Relaxed structures from a DFT study of Cu on Ge's site at the 90° Shockley partial in Ge (Fd-3m)

They can include metastable forms and reference structures, such as a clean host or a free molecule. Learned potentials proposed many of the starting structures, and made any amorphous part.

The defect in the dipole's cell (CuGe575, charge -1), relaxed in r2SCAN:
576
Lattice="19.6782 -19.7375 0.0104 21.9969 19.7375 -0.0297 0 0 16.0607" pbc="T T T"
Ge 20.495 -16.856 0.013
Ge 22.778 -16.016 0.013
Ge 15.712 -13.592 0.009
Ge 22.691 -13.557 0.009
Ge 18.033 -12.751 0.011
Ge 24.971 -12.687 0.006
Ge 11.003 -10.311 0.016
Ge 18.014 -10.281 0.008
Ge 24.952 -10.242 0.003
Ge 20.339 -9.454 0.006
Ge 20.38 -6.99 0.006
Ge 27.288 -6.973 -0.006
Ge 15.732 -6.164 0.002
Ge 22.707 -6.16 0.002
Ge 29.594 -6.159 0.016
Ge 8.613 -6.145 0.009
Ge 36.337 -3.824 -0.002
Ge 15.839 -3.693 0.002
Ge 22.824 -3.698 0.001
Ge 29.666 -3.707 0.023
Ge 3.827 -2.875 0.02
Ge 18.214 -2.881 0.001
Ge 25.16 -2.866 -0.008
Ge 18.531 -0.428 0.008
Ge 1.122 0.415 0.029
Ge 35.474 2.768 -0.016
Ge 7.669 2.92 -0.005
Ge 21.153 2.869 0.001
Ge 14.355 3.02 0.016
Ge 30.588 3.601 0.023
Ge 23.499 3.701 0
Ge 37.782 3.674 -0.011
Ge 16.659 3.764 0.002
Ge 30.627 6.094 0.024
Ge 16.718 6.201 0.005
Ge 23.607 6.163 -0.001
Ge 32.98 6.917 -0.011
Ge 19.025 7.003 -0.002
Ge 25.948 6.976 0.002
Ge 19.047 9.45 0.001
Ge 25.98 9.445 -0.002
Ge 12.156 9.465 -0.016
Ge 14.455 10.261 0.021
Ge 21.35 10.28 -0.007
Ge 28.313 10.263 0.009
Ge 21.315 12.737 -0.009
Ge 28.288 12.741 -0.005
Ge 16.727 13.489 -0.009
Ge 23.619 13.565 -0.012
Ge 23.522 16.025 -0.014
Ge 18.899 16.83 -0.017
Ge 31.956 -2.856 0.142
Ge 3.49 -0.411 0.081
Ge 7.949 0.451 0.071
Ge 14.431 12.695 0.052
Ge 13.926 0.641 0.275
Ge 32.601 -0.477 0.649
Ge 11.605 0.65 1.305
Ge 34.828 -0.639 1.782
Ge 11.039 3.003 1.84
Ge 12.199 -6.087 1.942
Ge 12.237 -3.58 1.875
Ge 24.356 0.408 1.936
Ge 8.713 7.075 1.936
Ge 17.025 -16.863 2.013
Ge 19.322 -16.021 2.02
Ge 19.223 -13.563 2.015
Ge 26.122 -13.522 1.998
Ge 14.491 -12.808 2.016
Ge 21.528 -12.733 2.013
Ge 14.497 -10.309 2.009
Ge 21.501 -10.275 2.01
Ge 28.379 -10.24 1.981
Ge 16.836 -9.469 2.018
Ge 30.692 -9.482 2
Ge 9.836 -9.442 2.024
Ge 23.805 -9.436 2.011
Ge 30.691 -7.061 2.005
Ge 16.878 -6.988 2.021
Ge 23.842 -6.983 2.009
Ge 9.845 -6.931 2.012
Ge 19.225 -6.172 2.016
Ge 26.152 -6.16 2.001
Ge 5.033 -3.685 2.033
Ge 19.338 -3.703 2.019
Ge 26.256 -3.706 2.003
Ge 35.239 -3.029 2.022
Ge 21.69 -2.874 2.006
Ge 28.569 -2.896 2.033
Ge 7.356 -2.825 2.043
Ge 14.683 -2.818 1.987
Ge 21.982 -0.42 1.989
Ge 28.849 -0.435 1.964
Ge 17.496 0.422 2.037
Ge 39.342 0.41 1.971
Ge 4.259 2.889 2.013
Ge 17.717 2.879 2.014
Ge 24.651 2.863 2
Ge 34.145 3.504 1.991
Ge 20.04 3.702 2.01
Ge 27.037 3.651 1.998
Ge 6.504 3.772 1.979
Ge 13.268 3.9 1.996
Ge 34.148 6.031 1.99
Ge 27.121 6.132 2.002
Ge 20.144 6.159 2.006
Ge 13.295 6.306 2.009
Ge 29.48 6.933 2.043
Ge 15.605 7.036 2.012
Ge 22.463 6.993 2.004
Ge 29.5 9.433 2.019
Ge 15.609 9.464 2.022
Ge 22.498 9.455 2.004
Ge 17.906 10.271 2.011
Ge 24.819 10.282 2.002
Ge 17.87 12.711 2.011
Ge 24.794 12.749 2
Ge 20.153 13.554 2
Ge 27.115 13.584 2.002
Ge 20.053 16.005 1.992
Ge 22.33 16.848 1.991
Ge 22 19.309 1.992
Ge 32.973 -6.249 2.089
Ge 32.956 -3.817 2.138
Ge 15.181 -0.386 2.084
Ge 4.665 0.437 2.087
Ge 31.677 2.757 2.098
Ge 7.081 -0.354 2.196
Ge 31.154 0.331 2.424
Ge 11.742 -0.356 3.609
Ge 35.796 0.352 3.847
Ge 11.133 -2.766 3.91
Ge 38.193 -0.438 3.948
Ge 27.683 0.384 3.935
Ge 9.882 3.858 3.861
Ge 9.869 6.282 3.92
Ge 20.501 -16.851 4.028
Ge 22.782 -16.01 4.03
Ge 15.72 -13.588 4.019
Ge 22.684 -13.559 4.022
Ge 18.041 -12.753 4.022
Ge 24.972 -12.725 4.016
Ge 11.004 -10.309 4.027
Ge 18.02 -10.286 4.02
Ge 24.939 -10.281 4.014
Ge 20.342 -9.46 4.019
Ge 27.231 -9.459 3.997
Ge 13.333 -9.434 4.008
Ge 20.382 -6.998 4.018
Ge 27.24 -7.031 4.008
Ge 13.353 -6.928 3.985
Ge 29.55 -6.294 4.01
Ge 22.703 -6.164 4.015
Ge 8.684 -6.056 4.03
Ge 15.717 -6.133 4.026
Ge 29.58 -3.888 4.022
Ge 36.344 -3.785 4.048
Ge 15.795 -3.651 4.034
Ge 22.814 -3.706 4.012
Ge 8.671 -3.533 4.024
Ge 3.799 -2.884 4.029
Ge 18.192 -2.865 4.028
Ge 25.137 -2.879 4.005
Ge 3.466 -0.42 4.032
Ge 25.367 -0.422 3.985
Ge 1.135 0.424 4.005
Ge 20.881 0.414 4.032
Ge 28.163 2.819 4.038
Ge 35.477 2.82 3.975
Ge 14.291 2.909 3.981
Ge 21.161 2.869 4.015
Ge 7.616 3.019 4.014
Ge 16.604 3.71 4.017
Ge 23.507 3.7 4.005
Ge 37.799 3.68 3.987
Ge 16.696 6.164 4.018
Ge 23.617 6.167 4.007
Ge 32.993 6.917 4.008
Ge 19.008 6.977 4.013
Ge 25.96 6.986 4.003
Ge 12.157 7.077 4.013
Ge 19.038 9.427 4.012
Ge 12.152 9.496 4.019
Ge 25.998 9.465 4.005
Ge 14.464 10.254 4.035
Ge 21.339 10.269 4.011
Ge 28.336 10.305 4.014
Ge 21.307 12.726 4.007
Ge 28.335 12.799 4.006
Ge 16.726 13.513 4.028
Ge 23.608 13.556 4.004
Ge 23.503 16.013 3.998
Ge 18.906 16.845 4.002
Ge 18.508 -0.412 4.085
Ge 14.038 0.446 4.064
Ge 30.606 3.58 4.14
Ge 30.636 6.084 4.081
Ge 14.447 12.678 4.062
Ge 31.81 -2.99 4.176
Ge 8.046 0.63 4.3
Ge 31.235 -0.642 4.729
Ge 10.357 0.641 5.341
Ge 28.921 -0.634 5.761
Ge 10.917 2.984 5.87
Ge 17.008 -16.866 6.033
Ge 19.311 -16.03 6.037
Ge 19.217 -13.569 6.035
Ge 26.117 -13.508 6.039
Ge 14.547 -12.747 6.028
Ge 21.522 -12.743 6.033
Ge 14.525 -10.268 6.014
Ge 21.491 -10.285 6.03
Ge 28.384 -10.254 6
Ge 23.795 -9.456 6.022
Ge 30.684 -9.455 6.035
Ge 9.836 -9.447 6.037
Ge 16.859 -9.45 6.026
Ge 16.894 -6.98 6.023
Ge 23.821 -7.008 6.025
Ge 30.682 -7.034 6.042
Ge 9.845 -6.94 6.034
Ge 19.237 -6.168 6.025
Ge 26.126 -6.2 6.017
Ge 12.194 -6.093 6.01
Ge 26.191 -3.763 6.02
Ge 5.014 -3.704 6.028
Ge 19.351 -3.706 6.024
Ge 12.225 -3.589 5.985
Ge 28.493 -3.015 6.005
Ge 21.7 -2.874 6.022
Ge 35.177 -2.925 6.026
Ge 7.318 -2.821 6.02
Ge 34.906 -0.454 5.953
Ge 21.993 -0.421 6.033
Ge 24.326 0.425 6.012
Ge 39.36 0.41 5.95
Ge 4.261 2.901 6.028
Ge 17.702 2.872 6.028
Ge 24.633 2.878 6.021
Ge 13.228 3.744 5.997
Ge 20.034 3.692 6.02
Ge 27.003 3.691 6.019
Ge 34.31 3.659 6.025
Ge 6.513 3.794 6.043
Ge 34.224 6.136 6.014
Ge 13.263 6.191 6.005
Ge 20.141 6.153 6.019
Ge 27.105 6.161 6.02
Ge 15.571 6.991 6.025
Ge 22.463 6.983 6.016
Ge 29.458 6.973 6.049
Ge 8.727 7.05 5.956
Ge 15.593 9.431 6.038
Ge 22.497 9.446 6.016
Ge 29.492 9.459 6.028
Ge 17.898 10.239 6.019
Ge 24.818 10.27 6.014
Ge 17.875 12.68 6.016
Ge 24.788 12.737 6.01
Ge 20.151 13.554 6.013
Ge 27.105 13.568 6.011
Ge 20.064 16.012 6.009
Ge 22.343 16.852 6.009
Ge 22.042 19.319 5.987
Ge 32.983 -6.264 6.081
Ge 32.957 -3.843 6.133
Ge 14.639 -2.816 6.068
Ge 6.798 -0.383 6.128
Ge 4.491 0.433 6.067
Ge 17.329 0.427 6.097
Ge 31.984 2.802 6.132
Ge 14.9 -0.348 6.203
Ge 32.627 0.388 6.423
Ge 10.227 -0.389 7.62
Ge 10.854 -2.803 7.916
Ge 27.941 0.354 7.853
Ge 36.037 0.375 7.935
Ge 9.885 3.845 7.912
Ge 20.493 -16.856 8.049
Ge 22.776 -16.017 8.046
Ge 15.727 -13.571 8.045
Ge 22.688 -13.559 8.041
Ge 18.045 -12.741 8.045
Ge 24.968 -12.691 8.038
Ge 11.006 -10.302 8.047
Ge 18.019 -10.273 8.041
Ge 24.947 -10.248 8.034
Ge 13.344 -9.459 8.025
Ge 20.342 -9.451 8.039
Ge 27.249 -9.427 8.008
Ge 13.38 -6.969 8.002
Ge 20.38 -6.987 8.039
Ge 27.275 -6.987 8.024
Ge 15.735 -6.161 8.033
Ge 22.705 -6.161 8.035
Ge 29.582 -6.183 8.046
Ge 8.613 -6.145 8.04
Ge 36.333 -3.804 8.004
Ge 8.53 -3.668 8.029
Ge 15.841 -3.691 8.034
Ge 22.816 -3.699 8.036
Ge 18.216 -2.88 8.034
Ge 25.149 -2.871 8.027
Ge 18.533 -0.427 8.043
Ge 25.524 -0.425 7.959
Ge 38.341 -0.438 7.987
Ge 20.872 0.414 8.026
Ge 28.202 2.823 7.985
Ge 35.512 2.813 8.04
Ge 7.668 2.92 8.025
Ge 21.151 2.868 8.032
Ge 14.354 3.02 8.046
Ge 23.496 3.701 8.029
Ge 37.816 3.698 8.029
Ge 16.657 3.765 8.033
Ge 30.641 6.098 8.037
Ge 16.717 6.202 8.035
Ge 23.606 6.163 8.028
Ge 9.861 6.267 7.965
Ge 32.995 6.929 8.022
Ge 12.16 7.042 8.008
Ge 19.026 6.999 8.028
Ge 25.945 6.978 8.029
Ge 19.049 9.445 8.029
Ge 25.979 9.447 8.027
Ge 12.157 9.464 8.016
Ge 14.46 10.253 8.048
Ge 21.35 10.28 8.023
Ge 28.311 10.268 8.037
Ge 21.316 12.738 8.021
Ge 28.287 12.744 8.025
Ge 16.727 13.5 8.01
Ge 23.62 13.566 8.019
Ge 23.524 16.027 8.019
Ge 18.9 16.832 8.012
Ge 29.621 -3.737 8.052
Ge 3.829 -2.873 8.053
Ge 3.489 -0.41 8.117
Ge 1.122 0.415 8.069
Ge 7.947 0.451 8.101
Ge 30.615 3.599 8.059
Ge 14.439 12.683 8.077
Ge 31.936 -2.987 8.179
Ge 13.926 0.641 8.305
Ge 32.506 -0.643 8.686
Ge 11.604 0.649 9.335
Ge 34.797 -0.643 9.764
Ge 12.237 -3.58 9.906
Ge 11.039 3.002 9.871
Ge 26.121 -13.522 10.03
Ge 21.528 -12.733 10.047
Ge 14.498 -10.307 10.043
Ge 21.501 -10.275 10.043
Ge 28.378 -10.241 10.013
Ge 30.69 -9.484 10.033
Ge 23.806 -9.435 10.044
Ge 30.689 -7.063 10.041
Ge 23.842 -6.983 10.042
Ge 9.845 -6.932 10.043
Ge 19.225 -6.171 10.049
Ge 26.153 -6.159 10.034
Ge 12.199 -6.087 9.975
Ge 26.255 -3.705 10.036
Ge 35.233 -3.034 10.029
Ge 21.69 -2.874 10.044
Ge 14.683 -2.818 10.018
Ge 21.99 -0.42 10.03
Ge 28.818 -0.435 9.982
Ge 24.369 0.407 9.985
Ge 39.342 0.408 10.032
Ge 4.259 2.889 10.046
Ge 17.717 2.881 10.045
Ge 24.654 2.863 10.023
Ge 34.155 3.511 10.041
Ge 20.04 3.702 10.041
Ge 27.041 3.651 10.017
Ge 6.504 3.772 10.011
Ge 13.268 3.899 10.027
Ge 34.15 6.036 10.028
Ge 27.121 6.133 10.023
Ge 20.144 6.158 10.037
Ge 13.295 6.305 10.04
Ge 15.605 7.035 10.044
Ge 22.463 6.993 10.035
Ge 8.713 7.074 9.968
Ge 29.5 9.432 10.04
Ge 22.498 9.455 10.034
Ge 17.907 10.269 10.034
Ge 24.819 10.282 10.032
Ge 17.871 12.709 10.029
Ge 24.794 12.748 10.03
Ge 20.153 13.553 10.029
Ge 27.115 13.584 10.033
Ge 20.053 16.004 10.022
Ge 22.33 16.847 10.023
Ge 22.001 19.308 10.039
Ge 17.025 -16.865 10.062
Ge 19.322 -16.022 10.059
Ge 19.223 -13.563 10.052
Ge 14.493 -12.806 10.052
Ge 16.837 -9.469 10.051
Ge 9.836 -9.444 10.057
Ge 16.878 -6.987 10.054
Ge 32.982 -6.287 10.123
Ge 5.034 -3.686 10.065
Ge 19.338 -3.703 10.054
Ge 28.569 -2.896 10.071
Ge 7.357 -2.826 10.074
Ge 15.181 -0.386 10.116
Ge 4.668 0.437 10.12
Ge 17.497 0.422 10.07
Ge 31.683 2.785 10.138
Ge 29.481 6.93 10.062
Ge 15.61 9.463 10.055
Ge 32.97 -3.868 10.184
Ge 7.083 -0.354 10.227
Ge 31.112 0.372 10.38
Ge 11.742 -0.357 11.639
Ge 11.132 -2.766 11.941
Ge 35.682 0.29 11.923
Ge 9.883 3.857 11.892
Ge 24.977 -12.718 12.047
Ge 24.947 -10.27 12.046
Ge 13.328 -9.441 12.041
Ge 27.242 -9.443 12.028
Ge 27.26 -7.008 12.04
Ge 13.351 -6.932 12.018
Ge 29.571 -6.257 12.045
Ge 22.705 -6.163 12.049
Ge 22.821 -3.705 12.046
Ge 25.148 -2.876 12.043
Ge 38.134 -0.451 11.984
Ge 25.409 -0.423 12.03
Ge 1.143 0.424 12.042
Ge 27.741 0.388 12.001
Ge 35.437 2.772 12.039
Ge 14.291 2.909 12.012
Ge 21.165 2.87 12.045
Ge 7.617 3.018 12.045
Ge 16.604 3.711 12.048
Ge 23.513 3.698 12.034
Ge 37.766 3.653 12.027
Ge 16.696 6.165 12.05
Ge 23.619 6.166 12.036
Ge 9.869 6.281 11.951
Ge 32.983 6.905 12.046
Ge 19.007 6.98 12.043
Ge 25.964 6.982 12.032
Ge 12.156 7.075 12.044
Ge 19.036 9.43 12.04
Ge 25.999 9.462 12.034
Ge 21.339 10.268 12.041
Ge 28.337 10.298 12.042
Ge 21.305 12.725 12.037
Ge 28.336 12.794 12.035
Ge 16.727 13.5 12.044
Ge 23.607 13.554 12.035
Ge 23.502 16.011 12.03
Ge 18.903 16.842 12.029
Ge 20.505 -16.851 12.063
Ge 22.785 -16.007 12.063
Ge 15.703 -13.61 12.056
Ge 22.688 -13.554 12.054
Ge 18.027 -12.765 12.057
Ge 11.002 -10.318 12.061
Ge 18.014 -10.295 12.053
Ge 20.338 -9.464 12.051
Ge 20.382 -7 12.05
Ge 8.683 -6.058 12.062
Ge 15.714 -6.136 12.058
Ge 29.626 -3.837 12.061
Ge 36.348 -3.806 12.056
Ge 15.794 -3.652 12.066
Ge 8.671 -3.535 12.054
Ge 3.799 -2.885 12.061
Ge 18.19 -2.866 12.061
Ge 3.471 -0.422 12.067
Ge 18.508 -0.411 12.118
Ge 14.036 0.446 12.094
Ge 20.884 0.414 12.067
Ge 28.161 2.835 12.057
Ge 30.625 6.084 12.099
Ge 12.151 9.495 12.051
Ge 14.464 10.248 12.071
Ge 14.448 12.67 12.107
Ge 31.869 -2.936 12.19
Ge 30.583 3.588 12.19
Ge 8.048 0.629 12.33
Ge 31.491 -0.507 12.67
Ge 10.358 0.641 13.372
Ge 29.089 -0.577 13.804
Ge 10.918 2.984 13.9
Ge 14.506 -10.299 14.046
Ge 28.385 -10.251 14.03
Ge 26.146 -6.175 14.048
Ge 12.192 -6.095 14.041
Ge 12.223 -3.591 14.015
Ge 28.546 -2.952 14.043
Ge 7.317 -2.822 14.05
Ge 34.708 -0.597 14.002
Ge 24.343 0.421 14.046
Ge 39.339 0.398 13.971
Ge 13.229 3.745 14.028
Ge 20.037 3.695 14.05
Ge 34.175 6.054 14.049
Ge 13.263 6.191 14.036
Ge 20.142 6.156 14.05
Ge 22.466 6.983 14.046
Ge 8.728 7.053 13.986
Ge 22.498 9.445 14.046
Ge 17.896 10.241 14.05
Ge 24.819 10.267 14.044
Ge 17.871 12.681 14.046
Ge 24.788 12.734 14.04
Ge 20.149 13.551 14.043
Ge 27.106 13.563 14.041
Ge 20.057 16.007 14.04
Ge 22.337 16.85 14.038
Ge 22.03 19.316 14.011
Ge 16.999 -16.877 14.063
Ge 19.303 -16.035 14.066
Ge 19.215 -13.573 14.065
Ge 26.12 -13.506 14.069
Ge 14.505 -12.792 14.06
Ge 21.521 -12.741 14.063
Ge 21.495 -10.282 14.061
Ge 9.834 -9.451 14.068
Ge 16.843 -9.468 14.056
Ge 30.683 -9.452 14.064
Ge 23.801 -9.446 14.053
Ge 16.886 -6.992 14.053
Ge 23.837 -6.995 14.055
Ge 30.682 -7.03 14.075
Ge 9.843 -6.943 14.065
Ge 32.975 -6.251 14.117
Ge 19.231 -6.175 14.055
Ge 5.015 -3.708 14.058
Ge 19.349 -3.71 14.054
Ge 26.236 -3.732 14.051
Ge 35.213 -2.988 14.056
Ge 21.7 -2.875 14.053
Ge 14.636 -2.817 14.098
Ge 22.004 -0.423 14.064
Ge 4.497 0.433 14.098
Ge 17.326 0.428 14.126
Ge 4.265 2.901 14.059
Ge 17.704 2.873 14.058
Ge 24.635 2.876 14.052
Ge 34.177 3.537 14.062
Ge 27.004 3.688 14.052
Ge 6.515 3.796 14.073
Ge 27.105 6.158 14.052
Ge 15.571 6.991 14.058
Ge 29.459 6.966 14.083
Ge 15.592 9.431 14.075
Ge 29.491 9.452 14.058
Ge 32.955 -3.826 14.176
Ge 6.801 -0.384 14.159
Ge 14.898 -0.348 14.233
Ge 31.799 2.6 14.165
Cu 32.614 0.407 14.494
Ge 10.228 -0.389 15.651
Ge 10.853 -2.803 15.946
Ge 35.965 0.324 15.921
Ge 27.99 0.36 15.883
Ge 9.886 3.845 15.941
Ge 27.254 -9.417 16.038
Ge 13.378 -6.974 16.031
Ge 25.555 -0.423 15.99
Ge 38.301 -0.447 15.995
Ge 20.868 0.415 16.049
Ge 28.193 2.832 16.033
Ge 9.861 6.268 15.995
Ge 12.16 7.043 16.038
Ge 13.338 -9.465 16.054
Ge 8.529 -3.668 16.059
